Relaxed surfaces of BeH2 (P41212)

Miller indices refer to the conventional cell with roughly a = 4.0 Å, c = 5.5 Å. A slab's termination, or an adsorbate's site, needn't be the most stable one. Unless it was free, the lattice is the bulk crystal's, which may come from another functional.

A (201) slab (24 Be and 48 H atoms), relaxed in r2SCAN:
72
Lattice="4.1198 0 0 0 11.7442 0 0 0 24.9898" pbc="T T F"
H 2.93 6.622 7.44
H 2.416 1.747 7.647
H 1.327 8.147 7.62
H 0.256 1.223 7.779
H 0.866 3.473 7.807
H 3.38 8.966 8.018
Be 1.219 2.127 8.232
Be 2.581 7.831 8.158
Be 0.589 8.995 8.492
H 0.49 5.693 8.572
Be 3.205 5.858 8.614
Be 3.304 1.382 8.723
H 0.98 10.302 8.663
Be 1.12 4.441 8.823
H 2.533 4.646 8.775
H 2.962 0.145 9.28
H 2.783 6.955 9.542
H 1.426 1.921 9.621
H 3.333 2.469 9.695
H 0.728 8.485 9.783
Be 0.471 2.729 10.232
H 0.777 4.119 10.165
Be 1.12 9.86 10.352
H 2.561 10.013 10.42
Be 3.2 11.278 10.553
H 0.469 11.091 10.764
Be 2.678 6.775 11.109
H 3.147 5.442 11.226
H 1.29 6.819 11.334
H 2.737 0.43 11.574
H 0.511 2.306 11.579
H 3.369 7.845 11.676
H 1.06 9.24 11.786
Be 0.649 7.927 12.033
H 2.371 3.532 12.189
Be 1.015 3.241 12.522
Be 3.075 4.732 12.468
H 0.311 4.442 12.801
Be 2.709 0.046 12.957
H 3.119 10.477 13.204
H 1.309 0.129 13.314
H 2.571 5.667 13.411
H 0.677 7.543 13.416
H 3.35 1.154 13.656
H 1.087 2.531 13.764
Be 0.618 1.199 13.881
H 2.529 8.627 14.225
Be 1.14 8.44 14.437
H 0.501 9.704 14.57
Be 3.18 9.857 14.638
H 2.836 3.855 14.825
Be 2.531 5.245 14.758
H 2.788 11.233 15.207
H 1.273 5.504 15.295
H 0.723 1.019 15.448
H 3.486 6.052 15.368
H 0.903 7.828 15.71
H 0.473 3.327 16.215
Be 3.18 3.532 16.167
Be 1.244 6.591 16.267
H 3.04 9.416 16.327
Be 1.145 2.116 16.376
H 2.55 2.28 16.417
Be 2.649 10.723 16.497
Be 0.521 0.143 16.832
Be 3.279 5.847 16.758
H 1.32 10.752 16.972
H 2.926 4.5 17.183
H 2.316 6.75 17.211
H 0.356 6.226 17.343
H 3.387 11.571 17.37
H 0.87 1.351 17.549

A (201) slab (24 Be and 48 H atoms), relaxed in r2SCAN with the first 29 atoms held:
72
Lattice="4.1198 0 0 0 11.7442 0 0 0 25.5438" pbc="T T F"
H 0.932 2.347 10.568
H 2.992 0.476 10.707
H 3.483 7.74 10.912
H 1.128 9.199 10.935
Be 0.775 7.838 11.118
H 2.696 3.463 11.51
Be 1.285 3.253 11.6
Be 3.345 4.72 11.604
H 0.637 4.511 11.694
Be 2.835 0.135 12.086
H 1.423 0.234 12.292
H 3.187 10.518 12.269
H 0.932 7.497 12.497
H 2.992 5.626 12.636
H 3.483 1.145 12.841
H 1.128 2.605 12.864
Be 0.775 1.243 13.047
H 2.696 8.612 13.439
Be 1.285 8.403 13.529
Be 3.345 9.869 13.533
H 0.637 9.66 13.623
Be 2.835 5.285 14.015
H 3.187 3.924 14.198
H 1.423 5.383 14.221
H 0.932 0.902 14.426
H 2.992 10.775 14.565
H 3.483 6.294 14.77
H 1.128 7.754 14.793
Be 0.775 6.393 14.976
H 0.529 5.242 7.206
H 1.112 3.022 7.988
Be 1.316 4.416 8.123
H 2.713 4.514 8.088
H 3.275 11.597 8.342
Be 3.733 5.44 8.38
H 0.584 9.472 8.503
H 3.294 6.775 8.732
H 1.509 1.019 8.853
H 3.513 2.064 9.002
Be 0.799 2.215 9.137
Be 3.776 10.496 9.067
Be 2.844 0.86 9.309
H 0.623 4.853 9.278
H 2.776 9.677 9.619
Be 1.388 9.775 9.692
H 0.662 10.958 10.009
Be 2.864 6.746 10.133
H 1.45 6.946 10.227
H 2.996 5.382 10.423
H 2.709 2.09 15.144
Be 1.348 1.948 15.411
H 0.645 3.162 15.486
Be 3.318 3.329 15.604
H 3.348 9.006 15.797
H 1.375 10.535 15.978
Be 0.661 11.723 16.008
Be 2.825 10.379 16.053
H 2.894 4.662 16.205
H 0.798 6.213 16.522
H 3.486 11.594 16.504
H 1.192 1.152 16.58
H 2.614 7.413 17.214
Be 3.28 8.666 17.163
H 3.199 2.818 17.261
Be 2.808 4.125 17.49
Be 1.245 7.32 17.49
H 0.484 8.478 17.666
H 2.745 9.823 17.709
H 1.474 4.119 17.945
Be 0.707 5.288 17.86
H 3.558 4.959 18.364
H 1.122 6.434 18.614

A (112) slab (24 Be and 48 H atoms), relaxed in r2SCAN with the first 28 atoms held:
72
Lattice="5.8263 0 0 0 8.0115 0 0 0 25.3691" pbc="T T F"
H 0.209 5.911 10.566
H 1.109 3.278 10.709
H 4.023 7.814 10.661
H 3.122 5.181 10.804
H 4.717 3.504 10.948
H 5.617 1.4 11.043
Be 0 2.746 11.437
Be 4.731 0.481 11.685
Be 4.009 4.487 11.685
Be 0 6.227 11.933
H 5.617 7.573 12.327
H 4.717 5.47 12.421
H 3.122 3.793 12.566
H 4.023 1.16 12.709
H 1.109 5.695 12.66
H 0.209 3.062 12.803
H 1.804 1.385 12.948
H 2.704 7.293 13.042
Be 2.913 0.628 13.437
Be 1.096 2.368 13.684
Be 1.818 6.374 13.684
Be 2.913 4.108 13.932
H 2.704 5.454 14.326
H 1.804 3.351 14.421
H 0.209 1.674 14.565
H 4.023 3.577 14.66
H 1.109 7.053 14.708
H 3.122 0.944 14.803
H 5.269 5.522 6.939
H 4.76 2.062 7.113
H 4.976 7.838 7.174
Be 5.49 6.696 7.807
Be 4.419 0.876 7.953
H 3.242 4.774 8.127
Be 4.617 4.932 8.105
Be 5.565 2.512 8.275
H 0.956 6.959 8.275
H 3.105 0.511 8.391
H 1.163 2.356 8.357
H 5.296 3.841 8.697
H 4.756 6.145 8.896
H 5.108 1.401 9.08
H 1.484 4.984 9.194
H 2.928 3.148 9.498
Be 2.782 4.558 9.501
Be 1.158 6.304 9.56
Be 1.729 2.465 9.703
Be 2.918 0.252 9.819
H 2.19 7.082 10.095
H 2.126 1.276 10.38
H 5.04 5.579 14.989
H 5.103 7.784 15.274
Be 0.005 6.603 15.551
Be 4.642 4.39 15.666
Be 4.071 0.551 15.809
Be 5.695 2.297 15.868
H 0.015 3.706 15.871
H 4.398 1.871 16.175
H 2.195 5.454 16.289
H 1.843 0.71 16.473
H 2.383 3.014 16.672
H 4.076 4.498 17.012
H 0.192 6.343 16.978
Be 2.652 4.342 17.094
H 3.869 7.907 17.094
H 0.328 2.081 17.242
Be 1.704 1.923 17.264
Be 1.506 5.978 17.417
Be 2.577 0.159 17.562
H 2.063 7.028 18.195
H 1.847 4.793 18.256
H 2.355 1.333 18.43

A (101) slab (16 Be and 32 H atoms), relaxed in r2SCAN:
48
Lattice="4.1198 0 0 0 6.8711 0 0 0 26.2168" pbc="T T F"
H 0.777 2.182 7.321
H 3.229 5.797 7.31
H 2.589 3.542 7.729
H 1.443 0.11 8.073
Be 1.265 3.192 8.145
Be 3.344 4.637 8.163
Be 2.781 6.696 8.338
H 0.59 4.426 8.37
H 3.492 0.969 8.703
Be 0.813 1.23 8.765
H 1.31 2.525 9.385
H 2.916 5.469 9.389
H 0.915 0.528 10.151
H 3.295 3.591 10.716
Be 2.85 4.919 10.838
H 1.456 4.966 11.05
H 2.69 1.435 11.239
Be 1.291 1.154 11.34
Be 3.347 2.575 11.748
H 3.536 5.831 11.666
H 0.623 2.308 11.85
Be 0.8 5.749 12.047
H 1.234 0.176 12.4
H 2.906 3.173 12.97
H 0.846 4.954 13.247
H 3.294 1.081 13.817
Be 2.86 2.378 14.17
H 2.683 5.819 14.366
Be 1.287 5.552 14.468
H 1.476 2.296 14.55
Be 3.351 0.102 14.877
H 0.63 6.693 14.978
H 3.516 3.162 15.167
Be 0.79 3.208 15.379
H 1.235 4.536 15.5
H 2.974 0.728 16.066
H 0.856 2.658 16.827
H 3.37 5.603 16.832
Be 2.873 0.027 17.452
H 1.432 0.287 17.513
H 2.65 3.701 17.847
Be 0.721 1.432 17.879
H 3.503 1.146 18.144
Be 1.284 3.49 18.053
Be 3.324 4.935 18.071
H 0.529 4.585 18.488
H 1.169 2.33 18.907
H 2.837 5.945 18.896

A (102) slab (20 Be and 40 H atoms), relaxed in r2SCAN with the first 23 atoms held:
60
Lattice="4.1198 0 0 0 9.9061 0 0 0 24.8548" pbc="T T F"
H 3.483 9.453 11.06
H 2.992 6.73 11.224
Be 1.285 1.984 11.284
H 2.696 2.206 11.333
Be 0.775 9.413 11.284
H 3.187 4.436 11.497
H 1.128 0.718 11.931
H 0.637 2.949 12.095
Be 3.345 3.171 12.144
Be 2.835 5.648 12.144
H 0.932 8.33 12.204
H 1.423 5.608 12.368
H 3.483 6.026 13.347
H 2.992 3.304 13.511
Be 0.775 5.986 13.571
Be 1.285 8.463 13.571
H 2.696 8.685 13.62
H 3.187 1.01 13.784
H 1.128 7.198 14.218
Be 2.835 2.221 14.431
H 0.637 9.428 14.382
Be 3.345 9.651 14.431
H 0.932 4.904 14.491
H 3.844 0.259 6.81
H 0.07 7.706 6.848
Be 0.478 8.969 7.041
H 1.825 9.16 7.387
H 2.23 1.572 7.561
Be 2.722 0.287 7.705
H 0.793 2.906 7.799
H 0.348 5.124 7.813
Be 0.064 3.864 8.505
Be 1.834 2.427 8.634
H 2.873 3.395 8.848
H 3.307 0.161 8.983
H 2.412 5.731 9.037
Be 0.999 5.542 9.052
H 2.961 7.886 9.206
H 0.705 4.29 9.736
H 0.448 6.616 9.733
H 1.156 1.867 9.827
Be 3.159 6.653 9.828
Be 2.802 9.082 9.883
H 1.394 9.156 10.045
H 1.415 2.086 14.719
H 3.434 2.601 15.637
H 3.173 9.832 15.801
Be 0.684 2.376 15.918
Be 1.116 4.967 15.939
H 3.082 7.549 15.916
H 2.498 5.231 16.111
H 1.037 3.629 16.548
Be 3.155 6.334 16.686
H 0.398 5.901 16.774
H 1.251 8.771 16.769
Be 0.166 9.76 16.757
H 0.706 1.228 16.89
Be 2.557 8.243 17.113
H 3.406 9.228 17.795
H 2.622 6.962 17.904

A (101) slab (48 Be and 96 H atoms), relaxed in r2SCAN with the first 66 atoms held:
144
Lattice="6.8711 0 0 0 12.3594 0 0 0 27.0002" pbc="T T F"
H 3.544 0.932 11.028
H 3.544 5.052 11.028
H 3.544 9.172 11.028
Be 4.902 1.285 11.235
Be 4.902 5.405 11.235
Be 4.902 9.525 11.235
H 4.939 2.696 11.46
H 4.939 6.816 11.46
H 4.939 10.936 11.46
H 1.386 1.423 11.616
Be 1.16 2.835 11.644
H 1.386 5.543 11.616
Be 1.16 6.954 11.644
H 1.386 9.663 11.616
Be 1.16 11.074 11.644
Be 2.566 0.775 12.059
H 2.34 3.483 12.087
Be 2.566 4.895 12.059
H 2.34 7.603 12.087
Be 2.566 9.014 12.059
H 2.34 11.723 12.087
H 5.659 0.637 12.243
H 5.659 4.756 12.243
H 5.659 8.876 12.243
Be 5.696 3.345 12.468
Be 5.696 7.465 12.468
Be 5.696 11.585 12.468
H 0.182 2.992 12.675
H 0.182 7.112 12.675
H 0.182 11.232 12.675
H 3.146 1.128 13.304
H 3.146 5.247 13.304
H 3.146 9.367 13.304
H 4.981 3.187 13.696
H 4.981 7.307 13.696
H 4.981 11.427 13.696
H 1.074 0.932 14.326
H 1.074 5.052 14.326
H 1.074 9.172 14.326
Be 2.431 1.285 14.532
Be 2.431 5.405 14.532
Be 2.431 9.525 14.532
H 2.468 2.696 14.757
H 2.468 6.816 14.757
H 2.468 10.936 14.757
H 5.787 1.423 14.913
Be 5.561 2.835 14.941
H 5.787 5.543 14.913
Be 5.561 6.954 14.941
H 5.787 9.663 14.913
Be 5.561 11.074 14.941
Be 0.096 0.775 15.357
H 6.741 3.483 15.384
Be 0.096 4.895 15.357
H 6.741 7.603 15.384
Be 0.096 9.014 15.357
H 6.741 11.723 15.384
H 3.189 0.637 15.54
H 3.189 4.756 15.54
H 3.189 8.876 15.54
Be 3.226 3.345 15.765
Be 3.226 7.465 15.765
Be 3.226 11.585 15.765
H 4.583 2.992 15.972
H 4.583 7.112 15.972
H 4.583 11.232 15.972
H 3.374 4.052 6.742
H 3.31 0.079 7.131
H 2.966 6.408 7.133
H 1.518 8.458 7.232
Be 3.685 5.218 7.605
H 5.109 5.438 7.639
H 5.9 8.868 7.569
H 5.503 0.824 7.656
Be 2.553 7.574 7.929
H 4.314 10.467 7.86
Be 4.132 0.924 8.031
H 1.635 2.899 7.969
Be 2.958 3.366 7.972
Be 0.387 9.176 8.005
H 0.312 10.614 8.011
Be 3.389 11.467 8.243
H 3.757 8.248 8.347
H 3.799 2.274 8.371
H 0.332 4.674 8.444
H 6.412 2.577 8.531
Be 4.79 9.259 8.46
H 0.713 0.454 8.641
H 6.585 6.799 8.567
Be 6.059 5.473 8.731
Be 6.329 1.189 8.782
H 3.185 4.535 8.803
Be 0.641 3.359 8.885
H 2.297 10.948 8.937
Be 0.968 11.427 8.999
H 3.947 0.031 9.141
H 2.07 6.972 9.142
Be 0.742 7.406 9.333
H 0.622 8.814 9.336
H 5.3 9.364 9.828
H 5.516 5.107 9.983
H 5.718 1.037 10.065
H 0.889 3.283 10.302
H 0.553 11.315 10.368
H 0.316 7.276 10.621
H 0.589 0.829 16.741
H 0.448 9.395 16.694
H 2.384 3.027 16.827
H 0.511 4.98 16.776
H 2.472 11.321 16.887
H 2.811 7.891 17.265
H 4.977 9.296 17.466
H 4.867 1.306 17.585
H 4.982 5.731 17.775
Be 6.37 9.72 17.763
H 6.301 11.179 17.826
H 6.676 7.088 17.921
Be 0.365 12.293 17.942
H 6.279 3.072 18.014
Be 0.327 4.194 18.072
Be 3.776 8.966 18.147
Be 2.67 3.19 18.181
Be 2.719 11.369 18.254
Be 5.847 1.81 18.546
H 3.861 3.864 18.525
H 2.734 5.861 18.483
Be 2.657 7.239 18.64
H 2.921 9.992 18.64
Be 3.957 1.171 18.711
H 2.713 1.847 18.688
Be 4.019 5.265 18.703
H 1.457 11.774 18.746
H 1.507 3.727 18.752
H 6.829 0.869 18.936
H 3.765 12.113 18.873
Be 5.892 6.09 18.972
H 6.796 9.219 19.026
H 6.849 5.046 19.144
Be 0.207 7.8 19.052
H 3.81 7.956 19.157
H 1.584 7.692 19.425
H 4.901 1.725 19.673
H 4.695 5.584 19.895
H 6.297 7.141 20.033
